Monoclinic La3Pt2Ge4 from first principles

The starting structure is a guess, made by putting other elements into another crystal's structure, and relaxing or resizing it with learned potentials.

Method
Our DFT code relaxed the cell in r2SCAN, with our DFT code's soft PAW datasets, plane waves to 500 eV, Gaussian smearing of 0.1 eV. A copy was also relaxed with PBEsol (our DFT code), the machine-learned potential PET-OMat-S and the hybrid HSE06 (our DFT code).

Computing times, on virtual CPUs of a shared AMD EPYC server
Method | k-points | One run
r2SCAN (our DFT code) | 9×9×4 | 78 s on 2 CPUs
r2SCAN (VASP) | 9×9×4 | not given
PBEsol (our DFT code) | 9×9×4 | 89 s on 1 CPU
MVS (VASP) | 9×9×4 | not given
r2SCAN+SOC (our DFT code) | 9×9×4 | 92 s on 4 CPUs
HSE06 (our DFT code) | 9×9×4 | 91 s on 12 CPUs
PET-OMat-S | n/a | under 1 s on 1 CPU
One run is the wall time to compute the 9-atom cell from scratch, at fixed geometry with those k-points, plus any analysis of its bands, orbitals and charges, which differs between methods.

HSE06 tends to make a metal's bands too wide and its moments too large, so a GGA is often nearer to measurement. The density of states is a broadened average over interpolated bands, and can be 20% or more from the value at the Fermi level itself. The k-mesh alone can make changes of about 3% in the density of states, so its trend here is hardly resolved.

Properties
Property | r2SCAN | PBEsol | PET-OMat-S | HSE06
Formation energy (eV/atom) | −1.114 | −1.022 | −1.015 | −1.146
Bulk modulus (GPa) | n/a | 93 | 81 | 92
Density of states within 0.4 eV of E_F (states/eV per atom) | 0.47 | 0.53 | n/a | 0.39
Shear modulus (GPa) | n/a | 46 | 39 | 48

Stability
At 0 K, PBEsol finds no imaginary vibration at the zone centre.

Structure
The crystal is monoclinic (C2/m). Its primitive cell in fractional coordinates:
a, b, c = 6.131, 6.131, 8.571 Å; α, β, γ = 99.97°, 99.97°, 41.5°
Ge 0.0564 0.0564 0.3863
Ge 0.9436 0.9436 0.6137
Ge 0.2706 0.2706 0.9281
Ge 0.7294 0.7294 0.0719
La 0 0 0
La 0.3353 0.3353 0.3382
La 0.6647 0.6647 0.6618
Pt 0.3957 0.3957 0.7241
Pt 0.6043 0.6043 0.2759